Relaxed structures from a DFT study of a neutral C atom on Si's site in Br-covered Si(001)-2×1

They can include metastable forms and reference structures, such as a clean host or a free molecule. Learned potentials proposed many of the starting structures, and made any amorphous part.

A slab (Br16CH32Si223), relaxed in r2SCAN+rVV10 with the first 64 atoms held:
272
Lattice="15.3748 0 0 0 15.3748 0 0 0 32.5" pbc="T T F"
H 1.133 1.922 6
H 2.711 1.922 6
H 4.977 1.922 6
H 6.554 1.922 6
H 8.82 1.922 6
H 10.398 1.922 6
H 12.664 1.922 6
H 14.242 1.922 6
H 1.133 5.766 6
H 2.711 5.766 6
H 4.977 5.766 6
H 6.554 5.766 6
H 8.82 5.766 6
H 10.398 5.766 6
H 12.664 5.766 6
H 14.242 5.766 6
H 1.133 9.609 6
H 2.711 9.609 6
H 4.977 9.609 6
H 6.554 9.609 6
H 8.82 9.609 6
H 10.398 9.609 6
H 12.664 9.609 6
H 14.242 9.609 6
H 1.133 13.453 6
H 2.711 13.453 6
H 4.977 13.453 6
H 6.554 13.453 6
H 8.82 13.453 6
H 10.398 13.453 6
H 12.664 13.453 6
H 14.242 13.453 6
Si 0 1.922 6.968
Si 3.844 1.922 6.968
Si 7.687 1.922 6.968
Si 11.531 1.922 6.968
Si 0 5.766 6.968
Si 3.844 5.766 6.968
Si 7.687 5.766 6.968
Si 11.531 5.766 6.968
Si 0 9.609 6.968
Si 3.844 9.609 6.968
Si 7.687 9.609 6.968
Si 11.531 9.609 6.968
Si 0 13.453 6.968
Si 3.844 13.453 6.968
Si 7.687 13.453 6.968
Si 11.531 13.453 6.968
Si 0 0 8.327
Si 3.844 0 8.327
Si 7.687 0 8.327
Si 11.531 0 8.327
Si 0 3.844 8.327
Si 3.844 3.844 8.327
Si 7.687 3.844 8.327
Si 11.531 3.844 8.327
Si 0 7.687 8.327
Si 3.844 7.687 8.327
Si 7.687 7.687 8.327
Si 11.531 7.687 8.327
Si 0 11.531 8.327
Si 3.844 11.531 8.327
Si 7.687 11.531 8.327
Si 11.531 11.531 8.327
Si 1.926 0.008 9.686
Si 5.764 0.002 9.685
Si 9.61 0.002 9.679
Si 13.449 0.007 9.692
Si 1.923 3.845 9.681
Si 5.766 3.845 9.685
Si 9.609 3.845 9.679
Si 13.451 3.845 9.687
Si 1.923 7.686 9.681
Si 5.766 7.686 9.685
Si 9.609 7.686 9.678
Si 13.451 7.686 9.687
Si 1.925 11.523 9.686
Si 5.764 11.529 9.685
Si 9.61 11.529 9.679
Si 13.449 11.524 9.692
Si 5.765 1.925 11.045
Si 9.609 1.925 11.034
Si 1.926 5.766 11.037
Si 5.768 5.766 11.045
Si 9.607 5.766 11.033
Si 13.448 5.766 11.048
Si 5.766 9.607 11.045
Si 9.609 9.606 11.034
Si 1.922 13.453 11.03
Si 5.765 13.453 11.04
Si 9.61 13.453 11.028
Si 13.452 13.453 11.041
Si 1.934 1.935 11.05
Si 13.441 1.933 11.06
Si 1.934 9.597 11.05
Si 13.441 9.598 11.06
Si 0.006 1.927 12.397
Si 3.857 1.946 12.423
Si 7.694 1.922 12.391
Si 11.505 1.944 12.422
Si 0.006 5.765 12.391
Si 3.844 5.766 12.401
Si 7.695 5.765 12.398
Si 11.517 5.766 12.401
Si 0.006 9.603 12.397
Si 3.857 9.586 12.423
Si 7.694 9.609 12.391
Si 11.505 9.587 12.422
Si 0.006 13.453 12.392
Si 3.837 13.453 12.39
Si 7.694 13.453 12.388
Si 11.524 13.453 12.391
Si 0.009 0.001 13.747
Si 3.836 0.002 13.747
Si 11.518 0.002 13.748
Si 0.009 11.529 13.747
Si 3.836 11.53 13.747
Si 7.698 11.532 13.743
Si 11.518 11.53 13.748
Si 7.698 15.373 13.743
Si 0.009 3.85 13.753
Si 7.697 3.84 13.751
Si 3.871 3.879 13.797
Si 11.486 3.876 13.795
Si 0.009 7.681 13.752
Si 3.871 7.653 13.797
Si 7.697 7.691 13.751
Si 11.486 7.656 13.795
Si 1.923 0.002 15.122
Si 5.768 0 15.077
Si 9.607 0 15.123
Si 13.451 0.002 15.081
Si 1.927 3.85 15.125
Si 13.446 3.851 15.086
Si 1.927 7.682 15.125
Si 13.446 7.68 15.086
Si 1.922 11.529 15.122
Si 5.768 11.532 15.077
Si 9.607 11.532 15.123
Si 13.451 11.529 15.081
Si 5.822 3.895 15.153
Si 9.554 3.889 15.191
Si 5.822 7.636 15.153
Si 9.554 7.642 15.191
Si 5.772 1.925 16.417
Si 13.449 1.925 16.427
Si 13.403 5.766 16.436
Si 5.772 9.606 16.417
Si 13.449 9.606 16.427
Si 5.765 13.453 16.422
Si 13.451 13.453 16.425
Si 1.925 1.925 16.485
Si 9.604 1.924 16.482
Si 1.961 5.766 16.488
Si 1.925 9.606 16.485
Si 9.604 9.607 16.482
Si 1.922 13.453 16.483
Si 9.606 13.453 16.486
Si 6.041 5.766 16.626
Si 9.333 5.766 16.669
Si 3.881 1.929 17.805
Si 11.558 1.93 17.812
Si 15.344 1.925 17.807
Si 7.655 2.016 17.799
Si 3.962 5.765 17.807
C 7.661 5.766 17.803
Si 11.465 5.765 17.815
Si 15.34 5.766 17.805
Si 7.656 9.515 17.799
Si 3.881 9.602 17.805
Si 11.558 9.601 17.811
Si 15.343 9.606 17.807
Si 3.875 13.453 17.807
Si 7.652 13.453 17.805
Si 11.56 13.453 17.811
Si 15.343 13.453 17.808
Si 7.654 4.122 18.96
Si 7.654 7.409 18.959
Si 7.639 0.046 19.146
Si 7.64 11.485 19.146
Si 3.891 0.005 19.157
Si 11.576 0.004 19.163
Si 15.33 0.002 19.16
Si 15.33 3.848 19.161
Si 3.889 3.853 19.162
Si 11.576 3.853 19.17
Si 3.889 7.678 19.161
Si 11.576 7.679 19.17
Si 15.33 7.683 19.161
Si 3.891 11.526 19.157
Si 11.576 11.527 19.163
Si 15.33 11.529 19.16
Si 9.563 3.9 20.349
Si 9.563 7.631 20.348
Si 1.923 0.004 20.42
Si 9.599 0.008 20.41
Si 1.921 3.849 20.421
Si 1.921 7.682 20.421
Si 1.923 11.527 20.419
Si 9.599 11.523 20.41
Si 5.817 3.906 20.523
Si 5.817 7.625 20.523
Si 5.773 0.009 20.594
Si 13.456 0.002 20.609
Si 13.458 3.849 20.61
Si 13.458 7.682 20.61
Si 5.773 11.522 20.594
Si 13.456 11.529 20.609
Si 1.917 1.928 21.742
Si 9.564 1.961 21.687
Si 9.612 5.766 21.741
Si 1.917 9.603 21.742
Si 9.564 9.57 21.687
Si 1.926 13.453 21.739
Si 9.597 13.453 21.727
Si 1.92 5.766 21.751
Si 5.796 1.963 21.934
Si 5.796 9.568 21.933
Si 13.453 1.927 21.995
Si 5.763 5.766 21.985
Si 13.459 5.766 22.007
Si 13.454 9.604 21.995
Si 5.775 13.453 21.977
Si 13.465 13.453 21.998
Si 0.097 1.924 23.241
Si 3.771 1.947 23.192
Si 7.778 1.933 23.218
Si 11.405 1.947 23.179
Si 0.101 5.766 23.247
Si 3.75 5.766 23.23
Si 7.781 5.766 23.224
Si 11.435 5.766 23.23
Si 0.097 9.607 23.241
Si 3.772 9.584 23.192
Si 7.778 9.598 23.218
Si 11.405 9.584 23.179
Si 0.112 13.453 23.242
Si 3.762 13.453 23.212
Si 7.78 13.453 23.225
Si 11.431 13.453 23.204
Si 0.746 0.006 24.44
Si 3.166 0.014 24.409
Si 8.4 0.005 24.421
Si 10.809 0.011 24.391
Si 3.139 3.843 24.436
Si 8.399 3.849 24.437
Si 10.809 3.846 24.432
Si 3.139 7.689 24.436
Si 8.4 7.683 24.438
Si 10.81 7.685 24.432
Si 0.746 11.525 24.441
Si 3.166 11.517 24.409
Si 8.4 11.526 24.421
Si 10.809 11.52 24.391
Si 0.725 3.842 24.451
Si 0.725 7.689 24.452
Br 0.048 0.001 26.549
Br 3.916 0.012 26.5
Br 7.705 0.009 26.53
Br 11.596 0.025 26.469
Br 3.88 3.836 26.53
Br 7.67 3.843 26.535
Br 11.561 3.838 26.521
Br 3.881 7.697 26.529
Br 7.674 7.687 26.537
Br 11.565 7.694 26.521
Br 0.047 11.53 26.549
Br 3.916 11.52 26.5
Br 7.703 11.519 26.53
Br 11.596 11.505 26.469
Br 0.001 3.842 26.551
Br 0.002 7.688 26.552

A slab (Br16CH32Si223), relaxed in r2SCAN+rVV10 with the first 64 atoms held:
272
Lattice="15.3748 0 0 0 15.3748 0 0 0 32.5" pbc="T T F"
H 1.133 1.922 6
H 2.711 1.922 6
H 4.977 1.922 6
H 6.554 1.922 6
H 8.82 1.922 6
H 10.398 1.922 6
H 12.664 1.922 6
H 14.242 1.922 6
H 1.133 5.766 6
H 2.711 5.766 6
H 4.977 5.766 6
H 6.554 5.766 6
H 8.82 5.766 6
H 10.398 5.766 6
H 12.664 5.766 6
H 14.242 5.766 6
H 1.133 9.609 6
H 2.711 9.609 6
H 4.977 9.609 6
H 6.554 9.609 6
H 8.82 9.609 6
H 10.398 9.609 6
H 12.664 9.609 6
H 14.242 9.609 6
H 1.133 13.453 6
H 2.711 13.453 6
H 4.977 13.453 6
H 6.554 13.453 6
H 8.82 13.453 6
H 10.398 13.453 6
H 12.664 13.453 6
H 14.242 13.453 6
Si 0 1.922 6.968
Si 3.844 1.922 6.968
Si 7.687 1.922 6.968
Si 11.531 1.922 6.968
Si 0 5.766 6.968
Si 3.844 5.766 6.968
Si 7.687 5.766 6.968
Si 11.531 5.766 6.968
Si 0 9.609 6.968
Si 3.844 9.609 6.968
Si 7.687 9.609 6.968
Si 11.531 9.609 6.968
Si 0 13.453 6.968
Si 3.844 13.453 6.968
Si 7.687 13.453 6.968
Si 11.531 13.453 6.968
Si 0 0 8.327
Si 3.844 0 8.327
Si 7.687 0 8.327
Si 11.531 0 8.327
Si 0 3.844 8.327
Si 3.844 3.844 8.327
Si 7.687 3.844 8.327
Si 11.531 3.844 8.327
Si 0 7.687 8.327
Si 3.844 7.687 8.327
Si 7.687 7.687 8.327
Si 11.531 7.687 8.327
Si 0 11.531 8.327
Si 3.844 11.531 8.327
Si 7.687 11.531 8.327
Si 11.531 11.531 8.327
Si 1.922 0 9.676
Si 5.768 0 9.683
Si 9.607 0 9.677
Si 13.453 0 9.682
Si 1.922 3.844 9.674
Si 13.453 3.843 9.68
Si 5.784 3.874 9.708
Si 9.591 3.874 9.702
Si 1.922 7.687 9.672
Si 5.763 7.687 9.682
Si 9.612 7.687 9.676
Si 13.453 7.687 9.678
Si 1.922 11.531 9.674
Si 5.784 11.501 9.708
Si 9.591 11.5 9.702
Si 13.453 11.532 9.68
Si 1.924 1.923 11.025
Si 5.769 1.931 11.033
Si 9.606 1.931 11.022
Si 13.451 1.923 11.037
Si 1.924 5.767 11.022
Si 13.452 5.766 11.032
Si 1.924 9.608 11.022
Si 13.452 9.609 11.032
Si 5.769 13.444 11.033
Si 9.606 13.444 11.022
Si 1.924 13.452 11.026
Si 13.451 13.452 11.037
Si 5.81 5.814 11.094
Si 9.564 5.814 11.084
Si 5.81 9.561 11.094
Si 9.564 9.56 11.084
Si 0.007 1.922 12.383
Si 3.841 1.926 12.382
Si 11.521 1.925 12.382
Si 7.694 1.968 12.381
Si 0.007 5.765 12.378
Si 3.842 5.772 12.375
Si 11.521 5.771 12.374
Si 0.007 9.609 12.378
Si 3.842 9.603 12.375
Si 11.521 9.604 12.374
Si 3.841 13.45 12.382
Si 7.694 13.406 12.381
Si 11.521 13.45 12.382
Si 0.007 13.452 12.383
Si 7.694 6.036 12.563
Si 7.694 9.338 12.563
Si 0.01 0 13.736
Si 3.836 0 13.733
Si 7.698 0 13.723
Si 11.518 0 13.733
Si 0.01 3.845 13.735
Si 3.841 3.85 13.733
Si 7.697 3.935 13.731
Si 11.513 3.85 13.733
Si 0.01 7.687 13.73
Si 3.932 7.688 13.726
C 7.694 7.687 13.717
Si 11.43 7.688 13.722
Si 7.697 11.439 13.731
Si 0.01 11.529 13.734
Si 3.841 11.525 13.733
Si 11.513 11.525 13.733
Si 6.047 7.687 14.864
Si 9.33 7.687 14.895
Si 1.924 0 15.108
Si 5.771 0 15.061
Si 9.604 0 15.104
Si 13.451 0 15.065
Si 1.926 3.846 15.105
Si 5.775 3.846 15.066
Si 9.599 3.845 15.107
Si 13.448 3.846 15.062
Si 1.969 7.687 15.092
Si 13.408 7.687 15.051
Si 1.926 11.529 15.105
Si 5.775 11.529 15.066
Si 9.599 11.529 15.108
Si 13.448 11.528 15.062
Si 5.824 5.815 16.332
Si 5.824 9.559 16.332
Si 5.772 1.921 16.407
Si 13.45 1.924 16.409
Si 9.548 5.817 16.388
Si 13.445 5.773 16.4
Si 9.548 9.558 16.388
Si 13.445 9.601 16.4
Si 5.772 13.454 16.407
Si 13.45 13.451 16.409
Si 1.924 1.924 16.469
Si 9.603 1.921 16.467
Si 1.929 5.774 16.46
Si 1.929 9.601 16.46
Si 1.924 13.451 16.469
Si 9.603 13.453 16.467
Si 3.914 5.801 17.736
Si 11.52 5.801 17.736
Si 3.914 9.574 17.736
Si 11.52 9.573 17.735
Si 3.882 1.923 17.789
Si 7.656 1.921 17.799
Si 11.556 1.924 17.789
Si 15.343 1.924 17.791
Si 7.655 5.764 17.787
Si 15.343 5.774 17.782
Si 7.655 9.611 17.787
Si 15.343 9.601 17.782
Si 3.882 13.451 17.789
Si 7.656 13.454 17.799
Si 11.556 13.451 17.789
Si 15.343 13.451 17.791
Si 3.894 0 19.146
Si 11.573 0 19.146
Si 15.329 0 19.146
Si 7.642 3.846 19.148
Si 3.914 3.87 19.11
Si 11.551 3.87 19.11
Si 15.33 3.852 19.138
Si 3.9 7.687 19.135
Si 7.642 7.687 19.143
Si 11.565 7.687 19.134
Si 15.329 7.687 19.146
Si 3.914 11.505 19.11
Si 7.642 11.529 19.148
Si 11.551 11.504 19.11
Si 15.329 11.523 19.138
Si 7.642 0 19.155
Si 1.926 0 20.403
Si 9.61 0 20.415
Si 9.608 3.849 20.407
Si 1.938 3.861 20.379
Si 1.929 7.687 20.397
Si 9.606 7.687 20.41
Si 1.938 11.514 20.379
Si 9.608 11.526 20.407
Si 5.765 0 20.599
Si 13.449 0 20.589
Si 5.765 3.849 20.591
Si 13.436 3.86 20.566
Si 5.768 7.687 20.594
Si 13.445 7.687 20.584
Si 5.765 11.525 20.591
Si 13.436 11.515 20.566
Si 1.934 1.936 21.71
Si 9.612 1.926 21.734
Si 1.928 5.768 21.725
Si 9.608 5.767 21.738
Si 1.928 9.607 21.725
Si 9.608 9.607 21.738
Si 1.934 13.439 21.71
Si 9.612 13.448 21.734
Si 5.764 1.926 21.984
Si 13.443 1.934 21.964
Si 5.766 5.767 21.988
Si 13.447 5.767 21.977
Si 5.766 9.608 21.988
Si 13.447 9.607 21.977
Si 5.764 13.448 21.984
Si 13.443 13.441 21.964
Si 0.097 1.935 23.189
Si 3.745 1.926 23.217
Si 7.784 1.926 23.221
Si 11.436 1.925 23.224
Si 0.096 5.766 23.208
Si 3.747 5.766 23.223
Si 7.784 5.766 23.228
Si 11.434 5.767 23.227
Si 0.096 9.609 23.208
Si 3.746 9.609 23.223
Si 7.784 9.609 23.228
Si 11.434 9.608 23.227
Si 0.097 13.44 23.189
Si 3.745 13.449 23.217
Si 7.784 13.449 23.221
Si 11.436 13.45 23.224
Si 0.704 0 24.389
Si 3.116 0 24.415
Si 8.401 0 24.426
Si 10.815 0 24.43
Si 0.712 3.845 24.42
Si 3.124 3.845 24.43
Si 8.403 3.844 24.437
Si 10.815 3.845 24.437
Si 0.712 7.687 24.42
Si 3.124 7.687 24.431
Si 8.402 7.688 24.438
Si 10.815 7.687 24.438
Si 0.712 11.53 24.42
Si 3.124 11.53 24.43
Si 8.402 11.531 24.437
Si 10.815 11.53 24.437
Br 3.829 0.001 26.519
Br 7.656 -0.001 26.518
Br 11.53 0 26.533
Br 15.324 0 26.478
Br 3.852 3.844 26.528
Br 7.666 3.841 26.532
Br 11.543 3.845 26.535
Br 15.343 3.84 26.512
Br 3.851 7.688 26.529
Br 7.667 7.686 26.534
Br 11.544 7.688 26.536
Br 15.345 7.687 26.514
Br 3.852 11.532 26.528
Br 7.666 11.531 26.532
Br 11.544 11.531 26.535
Br 15.344 11.534 26.512
